Relaxed surfaces of CsSeS (P21/c)

Miller indices refer to the conventional cell with roughly a = 4.7 Å, b = 7.5 Å, c = 12.0 Å, beta = 103.5°. A slab's termination, or an adsorbate's site, needn't be the most stable one. Unless it was free, the lattice is the bulk crystal's, which may come from another functional.

A (122) slab (20 Cs, 20 S and 20 Se atoms), relaxed in r2SCAN+rVV10 with the first 20 atoms held:
60
Lattice="12.0183 0 0 -2.4768 13.95 0 0 0 28.629" pbc="T T F"
S 0.185 12.191 12.371
S 7.678 5.049 12.628
Cs -1.015 8.902 12.94
Se 8.056 0.384 13.075
Se 2.028 13.12 13.099
Cs 11.099 4.602 13.235
S 2.407 8.456 13.546
S 9.899 1.313 13.803
Se 4.316 5.428 14.201
Cs 1.526 1.036 14.307
Cs 4.888 10.869 14.323
Se 2.098 6.477 14.428
S 8.533 10.592 14.826
S 4.007 3.449 15.083
Cs 7.333 7.303 15.394
Se 1.909 12.735 15.53
Se -1.643 11.521 15.554
Cs 7.429 3.003 15.69
S 10.754 6.856 16.001
S 3.752 13.664 16.258
Se 0.172 3.223 8.277
Cs 8.117 8.783 8.389
S 9.666 11.816 8.429
Se -0.259 8.594 8.85
Cs 2.462 0.47 9.076
Cs 8.887 4.249 9.331
S 5.184 6.833 9.333
Se -0.851 10.815 9.654
S 6.128 0.036 9.94
S 10.647 7.092 10.015
Se -0.159 2.344 10.427
Cs 1.899 5.98 10.392
Cs 2.715 10.633 10.49
Se 8.048 0.816 10.614
S 6.077 9.841 11.002
Se 5.448 7.775 11.245
S 1.662 2.873 11.604
Cs 8.457 12.574 11.676
Cs 5.133 2.741 11.835
Se 7.747 7.09 11.913
Se 10.685 4.815 16.716
Cs 1.281 9.163 16.794
S 4.752 9.032 17.025
Cs 7.499 13.281 16.953
Se 0.966 4.13 17.385
S 0.337 2.064 17.627
Se -1.634 11.089 18.015
Cs 3.699 1.272 18.139
Cs 4.515 5.924 18.237
Se 6.573 9.561 18.202
S 7.785 4.813 18.614
S 0.285 11.869 18.689
Se 7.265 1.09 18.975
S 1.23 5.072 19.296
Cs 9.545 7.656 19.298
Cs 3.952 11.435 19.553
Se 6.673 3.311 19.78
S 8.766 0.089 20.2
Cs 10.315 3.122 20.24
Se 6.242 8.682 20.352

A (122) slab (32 Cs, 32 S and 32 Se atoms), relaxed in r2SCAN+rVV10 with the first 18 atoms held:
96
Lattice="12.0183 0 0 -2.4768 13.95 0 0 0 35.993" pbc="T T F"
S 3.752 13.664 16.258
Se 0.645 3.828 16.655
Cs 1.217 9.269 16.777
Cs 7.397 13.387 16.761
Se 10.446 4.878 16.883
S 4.862 8.992 17.281
S 0.336 1.849 17.538
Cs 3.662 5.703 17.849
Se 6.705 9.921 18.009
Se -1.762 11.135 17.984
Cs 3.758 1.403 18.144
S 7.084 5.257 18.455
S 0.081 12.064 18.712
Se 8.993 2.229 19.11
Cs 9.565 7.67 19.232
Cs 3.726 11.787 19.216
Se 6.775 3.278 19.338
S 1.192 7.392 19.735
Se 0.207 3.279 8.262
S 9.7 11.738 8.382
Cs 8.176 8.685 8.467
Se -0.209 8.565 8.912
Cs 2.457 0.475 8.995
Cs 8.924 4.301 9.382
S 5.372 6.557 9.444
Se -0.796 10.81 9.638
S 6.014 0.092 9.863
S 10.718 7.113 10.156
Se -0.148 2.341 10.385
Cs 1.955 5.92 10.401
Se 7.981 0.815 10.459
Cs 2.782 10.671 10.464
S 6.1 9.67 11.064
Se 5.518 7.587 11.327
S 1.681 2.769 11.588
Cs 8.438 12.587 11.558
Cs 5.136 2.857 11.739
Se 7.801 6.983 12.122
S 0.294 12.289 12.277
S 7.811 4.907 12.732
Se 7.984 0.416 12.917
Cs -0.996 9.019 13.005
Se 2.075 13.277 13.077
Cs 11.202 4.517 13.268
S 2.447 8.464 13.396
S 9.857 1.264 13.66
Se 4.382 5.471 14.156
Se 2.156 6.505 14.323
Cs 4.874 10.904 14.308
Cs 1.548 0.978 14.377
S 8.504 10.656 14.766
S 4.047 3.507 15.057
Se -1.677 11.552 15.548
Se 1.93 12.734 15.472
Cs 7.349 7.243 15.596
Cs 7.442 2.927 15.687
S 10.783 6.849 15.997
S 8.655 0.257 19.996
Cs -0.022 4.18 20.306
Se 6.621 9.504 20.445
Cs -2.405 13.814 20.397
Se 3.014 8.322 20.521
S 3.373 3.599 20.936
S 8.458 10.4 21.227
Cs 5.873 6.129 21.616
Se 5.264 0.601 21.67
Cs 0.069 10.152 21.685
Se 3.039 1.635 21.837
S 9.581 5.843 22.333
S 2.497 12.593 22.597
Cs 8.236 2.589 22.725
Se 2.869 7.779 22.916
Cs 5.94 12.037 22.988
Se -0.564 6.69 23.076
S -0.39 2.199 23.261
S 4.65 8.768 23.716
Se 11.638 0.123 23.871
Cs 2.285 4.249 24.254
S 5.74 4.338 24.405
Cs 8.524 8.469 24.435
Se -0.575 13.47 24.666
S -1.157 11.386 24.929
Se -0.561 6.291 25.534
Cs 2.162 10.385 25.529
Cs 5.465 1.186 25.592
Se 7.568 4.765 25.608
S 6.244 13.944 25.837
S 1.406 7.014 26.13
Se 5.74 10.247 26.355
S 2.049 0.549 26.549
Cs 10.514 2.806 26.611
Cs 4.964 6.631 26.998
Se 5.153 12.491 27.081
Cs 8.786 12.371 27.526
S 7.262 9.318 27.611
Se 7.213 3.827 27.731

A (10-2) slab (12 Cs, 12 S and 12 Se atoms), relaxed in r2SCAN+rVV10:
36
Lattice="7.4974 0 0 0 13.4114 0 0 0 27.3077" pbc="T T F"
S 5.69 3.604 8.261
S 5.556 10.31 8.261
Cs 4.879 0.262 8.93
Cs 6.367 6.968 8.93
Se 0.988 1.551 9.182
Se 2.76 8.256 9.182
Se 6.813 3.145 10.064
Cs 2.779 4.551 10.097
Se 4.434 9.851 10.064
Cs 0.969 11.257 10.097
S 2.193 1.057 10.945
S 1.555 7.763 10.945
S 5.431 5.737 12.222
S 5.816 12.442 12.222
Cs 4.809 2.321 13.147
Cs 6.437 9.027 13.147
Se 0.874 3.811 13.283
Se 2.874 10.516 13.283
Se 6.623 5.403 14.025
Se 4.623 12.109 14.025
Cs 1.061 0.187 14.161
Cs 2.688 6.893 14.161
S 2.067 3.477 15.086
S 1.682 10.183 15.086
S 5.942 1.451 16.363
S 5.304 8.157 16.363
Cs 4.718 4.663 17.211
Se 0.685 6.068 17.244
Cs 6.528 11.368 17.211
Se 3.064 12.774 17.244
Se 4.737 0.957 18.126
Se 6.509 7.663 18.126
Cs 1.13 2.246 18.378
Cs 2.618 8.951 18.378
S 1.808 5.609 19.047
S 1.941 12.315 19.047

A (12-3) slab (20 Cs, 20 S and 20 Se atoms), relaxed in r2SCAN+rVV10:
60
Lattice="12.0183 0 0 3.2069 13.6406 0 0 0 28.7767" pbc="T T F"
S 14.193 9.436 8.444
Se 6.926 3.538 8.474
Se 12.217 10.329 8.641
Cs 1.891 1.769 8.701
Cs 5.761 8.884 8.916
S 5.308 2.248 9.114
S 8.591 6.628 9.437
Cs 12.38 6.925 9.886
Cs 10.938 13.602 9.94
Se 6.857 5.45 10.021
Se 5.733 12.365 10.308
S 11.148 0.505 10.573
S 11.448 10.178 10.703
Se 3.395 5.064 10.945
Cs 9.863 3.718 11.101
Se 7.834 11.742 11.113
S 1.565 3.936 11.399
Cs 2.745 10.683 11.58
S 5.119 8.05 12.196
Cs 4.111 1.562 12.368
Se 3.262 6.943 12.545
Cs 8.807 8.487 12.482
Se 10.964 0.446 12.744
S 7.603 1.788 13.023
S 7.772 11.755 13.323
Se 11.816 6.627 13.599
Se 4.361 13.352 13.597
Cs 6.3 5.088 13.697
S 9.955 5.566 14.034
Cs 11.158 11.982 13.985
S 13.617 9.586 14.742
Cs 12.415 3.169 14.792
Cs 5.255 10.063 15.08
Se 7.194 1.799 15.18
Se 11.757 8.524 15.178
S 3.783 3.397 15.454
S 3.952 13.363 15.753
Se 9.402 1.064 16.032
Se 8.292 8.209 16.232
Cs 2.748 6.664 16.294
Cs 7.444 13.589 16.408
S 6.436 7.102 16.58
Cs 8.81 4.469 17.197
S 9.99 11.215 17.377
Se 3.72 3.41 17.664
Cs 13.71 11.433 17.676
Se 8.16 10.087 17.832
S 12.125 4.974 18.074
S 9.218 1.005 18.204
Se 5.821 2.786 18.469
Cs 0.617 1.549 18.837
Se 4.698 9.701 18.756
Cs 11.193 8.227 18.89
S 2.964 8.524 19.339
S 6.246 12.903 19.662
Cs 5.793 6.267 19.861
Se 11.356 4.823 20.136
Cs 9.663 13.382 20.075
S 9.38 5.715 20.333
Se 4.629 11.614 20.303

A (010) slab (16 Cs, 16 S and 16 Se atoms), relaxed in r2SCAN+rVV10:
48
Lattice="9.393 0 0 -1.8812 11.6876 0 0 0 29.693" pbc="T T F"
Cs 7.618 4.465 8.139
Se 7.77 0.902 8.187
Se 4.215 0.866 8.351
Cs 2.666 4.121 8.401
S 1.628 7.377 8.71
S 6.548 7.534 9.014
S 0.172 1.712 9.125
S 5.927 1.647 9.47
Cs -0.434 10.05 9.714
Cs 4.121 9.782 9.892
Se 5.197 6.252 10.14
Se 0.492 6.381 10.282
Se 6.711 5.312 11.853
Se 2.164 5.428 11.851
Cs 3.184 1.694 11.981
Cs 7.935 1.77 12.244
S 6.987 10.044 12.634
S 2.113 10.004 12.732
S 0.878 4.17 13.099
S 5.422 4.136 13.169
Cs 4.549 7.597 13.717
Cs -0.209 7.54 13.756
Se -1.085 11.2 13.946
Se 3.54 11.177 13.904
Se 8.631 0.429 15.637
Se 4.006 0.453 15.679
Cs 7.755 4.089 15.827
Cs 2.998 4.032 15.866
S 2.124 7.493 16.414
S 6.669 7.459 16.485
S 0.559 1.585 16.95
S 5.433 1.625 16.852
Cs -0.389 9.859 17.34
Cs 4.362 9.935 17.603
Se 5.382 6.201 17.732
Se 0.835 6.317 17.731
Se 7.054 5.248 19.301
Se 2.349 5.378 19.444
Cs 3.425 1.847 19.691
Cs 7.98 1.579 19.87
S 1.619 9.982 20.114
S 7.374 9.917 20.458
S 0.999 4.095 20.57
S 5.919 4.252 20.874
Cs 4.88 7.508 21.182
Se 3.331 10.763 21.233
Cs -0.072 7.164 21.444
Se -0.223 10.728 21.397

A (13-1) slab (20 Cs, 20 S and 20 Se atoms), relaxed in r2SCAN+rVV10:
60
Lattice="11.8381 0 0 2.2389 15.8023 0 0 0 27.4747" pbc="T T F"
Se 9.35 12.877 8.338
Se 2.625 7.446 8.846
Cs 12.312 10.931 8.789
Cs 5.483 9.62 8.872
S 8.722 10.849 8.908
Se 12.2 7.25 9.337
S 11.655 5.144 9.381
S 3.558 12.355 9.43
Cs 8.763 7.111 9.571
Cs 3.03 3.919 9.919
S 5.621 6.045 10.109
Se 6.785 4.188 10.198
S 10.294 13.833 10.205
Se 9.385 15.796 10.639
Cs 10.656 0.793 10.738
Cs 6.569 13.552 10.848
Se 2.805 13.276 11.255
S 11.839 8.091 11.352
S 2.312 0.806 11.507
Cs 9.718 10.87 12.22
Se 13.422 11.361 12.233
Cs 3.455 8.001 12.335
S 6.209 10.123 12.258
Se 7.695 4.503 12.466
Se 7.198 8.214 12.666
Cs 11.346 4.883 12.898
S 8.679 2.669 13.108
Se 1.351 1.527 13.338
Cs 5.196 1.854 13.306
S 3.099 4.743 13.42
S 12.471 12.109 14.055
Se 2.381 15.324 14.136
Cs 10.374 14.997 14.169
S 6.891 14.182 14.366
Cs 4.224 11.968 14.576
Se 8.371 8.637 14.809
Se 7.875 12.349 15.009
Cs 12.115 8.85 15.14
Se 2.148 5.49 15.242
S 9.361 6.728 15.217
Cs 5.852 5.982 15.254
S 11.019 0.243 15.967
S 3.731 8.76 16.123
Se 0.927 3.576 16.22
Cs 9.001 3.299 16.626
Cs 2.675 0.256 16.737
Se 6.184 1.055 16.835
S 5.276 3.018 17.269
Se 8.784 12.663 17.277
S 9.948 10.807 17.366
Cs 12.539 12.933 17.556
Cs 6.807 9.74 17.904
S 12.012 4.496 18.045
Se 3.369 9.602 18.138
S 3.915 11.707 18.094
S 6.848 6.002 18.567
Cs 10.086 7.232 18.603
Se 12.945 9.405 18.629
Cs 3.258 5.92 18.685
Se 6.22 3.974 19.137

A (111) slab (16 Cs, 16 S and 16 Se atoms), relaxed in r2SCAN+rVV10:
48
Lattice="8.8469 0 0 3.9877 13.3089 0 0 0 29.4652" pbc="T T F"
Se 3.282 4.821 8.212
S 1.491 3.586 8.335
Cs 6.772 3.125 8.55
S 4.998 0.165 8.946
Se 11.469 10.788 9.131
Cs 1.538 0.237 9.341
Cs 6.349 9.327 9.879
Se 9.345 11.636 10.048
Cs 9.613 6.434 10.169
Se 4.167 4.672 10.52
S 5.98 5.903 10.508
S 3.021 9.101 10.47
S 8.14 1.768 11.506
Se 1.099 2.982 11.768
Cs 4.597 1.299 12.263
S 6.474 11.776 12.418
Se 8.981 9.172 12.621
Cs 11.842 11.703 12.794
Cs 3.923 7.317 13.23
Se 6.743 9.844 13.417
Cs 7.112 4.453 13.606
S 9.292 7.249 13.615
Se 1.71 2.672 14.14
S 3.462 3.985 14.261
S 9.741 13.114 15.204
Se 7.506 1.118 15.326
S 3.912 9.85 15.851
Cs 6.091 12.646 15.859
Se 6.461 7.255 16.048
Cs 9.28 9.782 16.235
Cs 10.208 5.396 16.671
Se 4.222 7.927 16.845
S 6.73 5.323 17.047
Cs 4.619 2.491 17.202
Se 8.117 0.808 17.698
S 1.075 2.022 17.96
Se 9.037 12.427 18.945
S 10.183 7.998 18.996
S 7.223 11.196 18.957
Cs 3.59 10.665 19.296
Se 3.858 5.463 19.417
Cs 6.855 7.772 19.586
Cs 7.678 3.553 20.124
Se 10.582 6.311 20.334
S 4.218 3.625 20.519
Cs 2.444 0.665 20.915
S 7.724 0.204 21.13
Se 9.922 12.278 21.254

A (100) slab (12 Cs, 12 S and 12 Se atoms), relaxed in r2SCAN+rVV10:
36
Lattice="7.4974 0 0 0 12.0219 0 0 0 29.3824" pbc="T T F"
Cs 6.257 3.561 8.439
Cs 4.989 9.572 8.439
Se 2.703 4.632 9.302
Se 1.046 10.643 9.302
S 5.554 0.573 9.896
S 5.692 6.584 9.896
S 1.555 3.091 10.337
S 2.194 9.102 10.337
Se 4.4 5.206 10.987
Se 6.846 11.217 10.987
Cs 2.784 0.256 12.018
Cs 0.964 6.267 12.018
Cs 6.446 2.504 12.791
Cs 4.8 8.515 12.791
Se 2.893 3.522 13.854
Se 0.856 9.533 13.854
S 5.812 5.588 14.474
S 5.434 11.599 14.474
S 1.685 2.034 14.909
S 2.063 8.045 14.909
Se 4.604 4.1 15.529
Se 6.642 10.111 15.529
Cs 1.052 5.119 16.592
Cs 2.697 11.13 16.592
Cs 6.533 1.355 17.364
Cs 4.713 7.366 17.364
Se 3.097 2.416 18.395
Se 0.652 8.427 18.395
S 5.943 4.531 19.045
S 5.303 10.542 19.045
S 1.805 1.039 19.487
S 1.944 7.05 19.487
Se 4.794 2.991 20.08
Se 6.452 9.002 20.08
Cs 1.24 4.061 20.944
Cs 2.509 10.072 20.944

A (211) slab (24 Cs, 24 S and 24 Se atoms), relaxed in r2SCAN+rVV10 with the first 28 atoms held:
72
Lattice="14.1682 0 0 -7.1666 14.0669 0 0 0 29.3234" pbc="T T F"
Cs 5.714 9.968 12.32
Se -5.737 12.672 12.546
Se 5.038 3.507 12.648
Cs 7.755 6.212 12.874
Cs -2.474 8.293 12.895
S 0.837 0.671 12.96
Se 0.457 11.322 13.009
S 3.772 12.815 13.158
S -1.437 11.414 14.101
Se 1.878 12.907 14.25
S 8.665 9.492 14.298
Cs 11.977 1.87 14.364
Cs 1.747 3.951 14.385
Se 4.464 6.655 14.61
Se 8.072 11.557 14.713
Cs 3.788 0.194 14.939
Cs 7.726 2.275 14.96
S 3.871 8.72 15.025
Se 10.658 5.305 15.074
S -0.195 6.798 15.223
S 8.764 5.397 16.166
Se -2.089 6.89 16.315
S 4.698 3.475 16.363
Cs 0.843 9.92 16.429
Cs 4.781 12.001 16.45
Se 0.497 0.638 16.675
Se 4.105 5.54 16.778
Cs 6.822 8.244 17.004
Cs 6.665 8.256 8.262
Se -4.761 10.987 8.419
Cs -1.687 6.349 8.976
Se 0.579 10.77 9.04
S -5.253 13.037 8.985
S 4.379 10.454 9.131
S 9.503 7.697 10.092
S -0.582 9.306 10.193
Se 2.633 11.195 10.217
Cs 5.716 13.56 10.248
Cs 2.717 2.093 10.288
Se 5.6 4.57 10.498
Se 9.003 9.777 10.535
S 4.892 6.619 10.726
Cs -2.362 12.208 10.795
Se 11.519 3.174 10.94
Cs 8.544 0.334 11.001
S 0.631 4.771 11.042
S 9.66 3.352 12.065
Cs 1.955 7.91 12.105
S 5.531 1.42 12.214
Se -1.222 4.752 12.183
S 0.003 2.725 17.11
Se -0.41 13.46 17.141
Cs -3.587 10.302 17.218
S 10.043 0.793 17.259
Cs 11.159 3.811 18.322
S -2.263 13.441 18.281
Se 8.184 0.971 18.383
Cs 0.73 6.004 18.528
S 7.645 11.593 18.598
Se 3.533 8.436 18.788
Se 6.936 13.642 18.825
Cs 2.818 2.052 19.035
Cs 6.82 4.653 19.076
Se 9.903 7.017 19.106
S -1.05 8.907 19.131
S 3.033 10.515 19.231
S 8.157 7.758 20.193
S 3.621 5.176 20.338
Se -2.211 7.442 20.283
Cs 0.055 11.864 20.347
Se 3.129 7.226 20.905
Cs 5.872 9.956 21.061

A (10-1) slab (12 Cs, 12 S and 12 Se atoms), relaxed in r2SCAN+rVV10:
36
Lattice="7.4974 0 0 0 11.8381 0 0 0 30.5376" pbc="T T F"
Cs 6.278 4.545 8.379
S 5.595 7.909 8.641
Se 2.744 5.769 8.914
Se 4.444 6.975 10.238
S 1.527 4.757 10.421
Cs 4.868 10.746 10.535
Cs 0.945 8.241 10.768
S 5.57 2.281 10.9
Se 1.043 0.17 11.088
Se 6.817 1.334 12.411
S 2.146 10.955 12.657
Cs 6.468 5.095 12.888
Cs 2.782 2.72 13.002
S 5.872 8.607 13.228
Se 2.918 6.459 13.446
Se 4.628 7.66 14.761
S 1.731 5.498 15.011
Cs 4.843 11.385 15.127
Cs 1.094 8.984 15.411
S 5.48 3.033 15.526
Se 0.879 0.871 15.777
Se 6.667 2.072 17.091
S 2.123 11.762 17.309
Cs 6.53 5.811 17.536
Cs 2.719 3.436 17.65
S 5.895 9.414 17.88
Se 3.069 7.197 18.126
Se 4.792 8.361 19.449
S 1.821 6.25 19.637
Cs 4.694 0.29 19.77
Cs 1.119 9.623 20.002
S 5.276 3.774 20.117
Se 0.695 1.557 20.299
Se 6.493 2.762 21.624
S 1.846 0.622 21.897
Cs 2.529 3.986 22.159

A (11-3) slab (16 Cs, 16 S and 16 Se atoms), relaxed in r2SCAN+rVV10 with the first 22 atoms held:
48
Lattice="8.8469 0 0 2.8619 15.0959 0 0 0 30.2757" pbc="T T F"
Cs 8.759 4.471 12.54
S 5.281 4.772 12.841
S 2.025 1.666 12.974
Se 11.329 14.033 13.079
Se 9.105 8.064 13.424
Se 2.477 7.05 13.77
Se 0.252 1.081 14.115
S 9.557 13.448 14.221
S 6.3 10.342 14.353
Cs 2.823 10.643 14.654
Cs 5.927 13.836 14.764
Cs 3.161 3.797 15.512
Cs 6.266 6.99 15.622
S 2.788 7.291 15.923
S 8.379 4.186 16.055
Se 5.974 1.456 16.16
Se 6.612 10.583 16.506
Se 8.83 9.569 16.851
Se 6.606 3.6 17.197
S 4.201 0.871 17.302
S 3.807 12.861 17.434
Cs 9.177 13.163 17.736
S 1.736 3.691 9.047
Cs 2.542 6.978 9.266
Se 4.662 11.104 9.616
Cs 1.202 0.386 9.714
S 6.954 13.888 10.273
Se 5.281 4.706 10.654
S 2.994 10.201 10.699
Se 2.983 3.668 10.825
S 8.824 7.743 11.285
Se 5.467 12.683 11.309
Cs 8.694 11.258 11.558
Cs 5.472 8.212 11.805
Cs 5.595 1.258 12.294
Cs 0.632 1.279 17.981
Cs 3.617 9.421 18.471
Cs 9.242 6.375 18.718
Se 3.621 4.95 18.966
S 9.111 9.89 18.991
Se 6.105 13.965 19.451
S 6.095 7.432 19.576
Se 3.807 12.928 19.622
S 2.135 3.745 20.002
Cs 5.025 2.151 20.562
Se 4.427 6.53 20.659
Cs 6.547 10.655 21.01
S 7.352 13.942 21.229

A (122) slab (20 Cs, 20 S and 20 Se atoms), relaxed in r2SCAN+rVV10:
60
Lattice="12.0183 0 0 -2.4768 13.95 0 0 0 30.0849" pbc="T T F"
S 1.911 2.994 8.348
Se 3.665 4.152 8.877
Cs -1.337 13.678 9.076
Se 2.485 9.136 9.418
Cs 6.26 1.757 9.927
Cs 0.775 5.875 10.045
Se 1.009 10.875 10.057
S 2.198 12.708 10.363
S 10.043 1.34 10.471
S 3.16 8.109 11.239
Se -0.214 2.289 11.345
Se 3.641 3.697 11.286
Cs 6.058 12.066 11.267
Cs 6.495 7.762 11.6
S 9.539 11.674 11.755
S 5.529 4.505 12.055
Se -0.231 8.602 12.323
Cs 8.972 4.187 12.617
Se 9.556 9.652 12.607
Cs 2.618 0.121 12.789
S 6.379 0.034 12.97
S -0.726 6.673 13.261
Cs 2.588 10.705 13.482
Se 11.674 1.914 13.801
Se 8.222 0.847 13.853
Cs 2.699 6.177 14.046
S 6.002 10.039 14.257
S 1.485 2.952 14.41
Se 8.007 7.046 14.931
Cs 5.219 2.726 15.036
Cs 8.536 12.378 15.049
Se 5.747 8.058 15.154
S 0.251 12.152 15.675
S 7.753 5.065 15.828
Cs -0.963 8.927 16.039
Se 8.01 0.307 16.232
Se 2.081 13.19 16.284
Cs 11.167 4.399 16.603
S 2.463 8.431 16.824
S 9.852 1.12 17.115
Cs 1.595 1.033 17.296
Se 4.199 5.451 17.478
Cs 4.783 10.917 17.468
Se 1.968 6.502 17.762
S 8.226 10.599 18.03
S 4.216 3.43 18.33
Cs 7.26 7.341 18.485
Se 1.951 12.815 18.74
Cs 7.697 3.038 18.818
S 10.595 6.995 18.845
Se -1.905 11.407 18.799
S 3.712 13.764 19.614
S 11.557 2.396 19.722
Se 0.727 4.229 20.028
Cs 0.961 9.228 20.039
Cs 7.494 13.346 20.158
Se -0.748 5.968 20.667
Cs 3.074 1.426 21.009
Se -1.929 10.952 21.208
S -0.174 12.109 21.737

A (011) slab (8 Cs, 8 S and 8 Se atoms), relaxed in r2SCAN+rVV10:
24
Lattice="4.6965 0 0 -1.8812 13.8857 0 0 0 28.9003" pbc="T T F"
Cs -0.202 13.835 8.449
S 1.962 11.169 8.609
Cs 2.893 8.048 9.968
Se 0.608 10.9 10.304
S 4.136 1.476 10.524
Se 0.776 3.208 10.706
Se 3.945 4.903 11.63
S 0.559 6.601 12.112
Se 2.123 11.016 12.246
Cs 1.741 0.036 12.706
S 0.76 10.669 13.921
Cs 1.581 4.068 14.409
Cs 3.115 8.076 14.491
S 3.937 1.476 14.979
Cs 2.955 12.108 16.194
Se 2.573 1.128 16.654
S -0.559 5.543 16.789
Se 0.751 7.241 17.27
Se -0.776 8.937 18.195
S 0.561 10.668 18.376
Se 4.088 1.244 18.596
Cs 1.803 4.097 18.932
S 2.735 0.975 20.291
Cs 3.017 12.195 20.451

A (001) slab (4 Cs, 4 S and 4 Se atoms), relaxed in r2SCAN+rVV10:
12
Lattice="4.6965 0 0 0 7.4974 0 0 0 25.665" pbc="T T F"
Cs 1.727 6.482 8.248
S 3.99 1.637 8.253
Se 2.54 2.868 9.329
Se 4.026 4.56 10.362
S 2.672 5.842 11.52
Cs 0.154 1.102 11.672
Cs 0.319 4.851 13.993
S 2.498 2.093 14.145
Se 1.144 0.811 15.303
Se 2.63 6.617 16.336
Cs 3.443 2.733 17.417
S 1.18 5.386 17.412

A (104) slab (20 Cs, 20 S and 20 Se atoms), relaxed in r2SCAN+rVV10 with the first 20 atoms held:
60
Lattice="7.4974 0 0 0 24.5605 0 0 0 27.4978" pbc="T T F"
Se 2.908 0.307 11.834
Se 0.841 12.587 11.834
Cs 4.793 8.605 12.603
Cs 6.454 20.886 12.603
Cs 1.044 3.451 12.66
Cs 2.705 15.732 12.66
Se 6.656 11.75 13.428
Se 4.59 24.03 13.428
S 2.071 6.686 13.69
S 1.678 18.967 13.69
S 5.819 1.24 13.808
S 5.427 13.52 13.808
Se 0.841 8.456 14.069
Se 2.908 20.737 14.069
Cs 4.793 4.475 14.838
Cs 6.454 16.755 14.838
Cs 2.705 11.601 14.895
Cs 1.044 23.881 14.895
Se 6.656 7.619 15.663
Se 4.59 19.9 15.663
Cs 0.983 12.221 8.322
Cs 2.766 24.501 8.322
Se 4.479 9.157 8.688
Se 6.767 21.437 8.688
Se 3.471 3.497 9.038
Se 0.278 15.777 9.038
S 1.335 3.066 9.221
S 2.413 15.347 9.221
S 6.384 9.667 9.602
S 4.862 21.947 9.602
S 2.86 9.866 9.979
S 0.889 22.146 9.979
Cs 1.188 6.691 10.115
Cs 2.561 18.971 10.115
Cs 6.455 0.441 10.521
Cs 4.791 12.722 10.521
Se 4.547 3.49 11.237
Se 6.699 15.77 11.237
S 5.578 5.399 11.466
S 5.668 17.68 11.466
S 1.83 2.527 16.032
S 1.919 14.807 16.032
Se 0.798 4.436 16.261
Se 2.95 16.716 16.261
Cs 2.707 7.485 16.977
Cs 1.042 19.765 16.977
Cs 4.937 1.235 17.383
Cs 6.31 13.516 17.383
S 4.638 10.34 17.519
S 6.609 22.621 17.519
S 1.113 10.54 17.895
S 2.636 22.82 17.895
S 5.084 4.86 18.277
S 6.162 17.14 18.277
Se 7.22 4.429 18.46
Se 4.026 16.709 18.46
Se 3.019 11.05 18.809
Se 0.73 23.33 18.809
Cs 6.515 7.985 19.176
Cs 4.731 20.266 19.176

A (12-4) slab (20 Cs, 20 S and 20 Se atoms), relaxed in r2SCAN+rVV10 with the first 32 atoms held:
60
Lattice="12.0183 0 0 -0.4637 15.3578 0 0 0 30.5359" pbc="T T F"
Se 8.246 7.861 12.567
S 4.884 9.476 12.649
Cs 3.694 12.805 12.785
S 11.369 1.996 12.883
S 7.339 13.209 13.194
Cs 2.996 2.4 13.291
S 1.807 5.729 13.427
Se 10.463 7.345 13.509
Se 9.527 1.034 13.568
Cs 5.228 6.185 14.027
Cs 9.81 10.921 14.279
Se 5.975 0.714 14.739
Se 4.575 9.761 14.797
S 1.213 11.376 14.879
Cs 0.023 14.706 15.015
S 7.699 3.896 15.112
S 3.669 15.11 15.423
Cs 11.344 4.301 15.521
S 10.154 7.63 15.657
Se 6.792 9.245 15.739
Se 5.856 2.935 15.797
Cs 1.558 8.085 16.257
Cs 6.139 12.822 16.509
Se 2.304 2.614 16.968
Se 0.904 11.662 17.027
S 9.561 13.277 17.109
Cs 8.835 1.248 17.245
S 4.028 5.797 17.342
S 0.462 1.653 17.653
Cs 7.673 6.202 17.751
S 6.484 9.531 17.887
Se 3.122 11.146 17.969
S 11.454 3.924 9.028
Cs 11.468 7.288 9.322
Cs 11.449 0.583 9.673
Se 0.405 11.719 9.789
S 8.289 7.394 10.444
Cs 7.416 10.794 10.601
S 10.831 10.501 10.658
S 1.903 14.955 10.947
Se 0.303 4.128 11.017
Se 2.285 5.696 11.29
Se 0.504 13.413 11.568
Cs 8.818 4.239 11.754
Cs 1.48 9.137 12.288
Se 9.208 14.135 12.562
Se 2.159 4.871 17.973
Cs 9.888 9.869 18.248
Cs 2.549 14.768 18.782
Se 10.863 5.594 18.968
Se 9.082 13.31 19.246
Se 11.064 14.878 19.519
S 9.464 4.052 19.589
Cs 3.951 8.212 19.935
S 0.536 8.505 19.877
S 3.079 11.613 20.092
Se 10.963 7.288 20.747
Cs 0.382 3.065 20.863
Cs -0.101 11.718 21.214
S -0.087 15.082 21.508

A (10-5) slab (20 Cs, 20 S and 20 Se atoms), relaxed in r2SCAN+rVV10:
60
Lattice="7.4974 0 0 0 23.743 0 0 0 32.6354" pbc="T T F"
S 5.927 4.411 8.233
Cs 2.957 5.972 9.201
Se 6.926 4.969 10.068
Se 1.079 3.127 10.197
Cs 4.951 1.966 10.519
S 5.453 8.229 10.496
Cs 2.804 10.257 11.545
S 5.452 22.446 11.722
S 2.328 3.621 11.938
Se 6.728 8.96 12.108
Se 0.99 7.218 12.309
S 5.403 12.434 12.75
Cs 0.874 0.554 12.774
Cs 4.887 5.938 13.109
Se 2.591 21.244 13.537
Se 4.312 23.026 13.475
Cs 2.714 14.421 13.812
Cs 6.188 19.948 14.004
S 5.763 2.639 14.089
S 2.124 7.926 14.051
Se 6.615 13.184 14.403
Se 0.82 11.395 14.573
Cs 1.053 4.68 15.045
S 5.336 16.648 14.988
Cs 4.89 9.995 15.309
S 1.374 21.749 15.29
Se 4.488 3.243 15.76
Se 2.731 1.485 15.902
S 2.129 12.036 16.211
Cs 2.57 18.616 16.169
S 5.878 6.753 16.425
Cs 6.319 0.173 16.467
Se 6.48 17.304 16.734
Se 0.739 15.546 16.875
Cs 1.141 8.794 17.326
S 5.123 20.783 17.346
S 1.588 2.141 17.647
Cs 4.802 14.109 17.59
Se 4.568 7.394 18.062
Se 2.867 5.605 18.232
S 2.014 16.15 18.546
S 5.872 10.863 18.584
Cs 2.44 22.584 18.632
Cs 6.463 4.368 18.824
Se 6.339 21.288 19.099
Se 0.564 19.506 19.161
Cs 1.138 12.851 19.526
S 1.655 6.355 19.886
Cs 4.623 18.235 19.861
Se 4.738 11.571 20.326
Se 2.979 9.829 20.528
S 6.076 15.168 20.698
S 1.703 20.086 20.914
Cs 6.552 8.532 21.091
S 1.704 10.56 22.139
Cs 1.202 16.823 22.116
Se 4.827 15.662 22.438
Se 3.177 13.82 22.567
Cs 6.706 12.817 23.435
S 2.179 14.378 24.402
